Relaxed structures from a DFT study of the gas-phase ligand exchange IrF6 + BCl3 → IrClF5 + BCl2F

They can include metastable forms and fragments. Learned potentials proposed many of the starting structures.

The products' complex (1 B, 3 Cl, 6 F and 1 Ir atoms, quartet), relaxed in ωB97X-D3(BJ):
11
pbc="F F F"
Ir -0.102 -1.225 0.463
F 1.541 1.719 -0.414
F -0.54 -1.307 2.275
F 0.049 -3.063 0.431
F -0.321 0.813 0.592
F -1.876 -1.278 0.011
F 1.662 -0.991 0.882
Cl -0.531 1.219 -2.078
B 0.214 1.834 -0.363
Cl 0.428 -1.13 -1.782
Cl -0.524 3.41 -0.016

An intermediate (1 B, 3 Cl, 6 F and 1 Ir atoms, quartet), relaxed in ωB97X-D3(BJ):
11
pbc="F F F"
Ir -0.426 -0.157 1.174
F -0.413 -0.572 -0.825
F 0.093 -1.887 1.427
F 1.401 0.153 0.318
F -2.16 -0.512 1.682
F -0.812 1.568 0.736
F -0.155 0.268 2.946
Cl 1.141 1.19 -2.168
B 1.051 -0.246 -1.129
Cl -1.648 1.894 -2.584
Cl 1.927 -1.701 -1.577

The reactants' complex (1 B, 3 Cl, 6 F and 1 Ir atoms, quartet), relaxed in ωB97X-D3(BJ):
11
pbc="F F F"
Ir -0.21 -0.185 1.35
F 0.409 -0.716 -0.617
F -0.633 1.549 0.702
F -1.87 -0.758 0.811
F -0.768 0.262 3.037
F 0.211 -1.92 1.937
F 1.52 0.345 1.638
Cl 1.811 1.295 -1.685
B 0.483 0.161 -1.737
Cl 0.271 -0.865 -3.295
Cl -1.225 0.833 -2.141
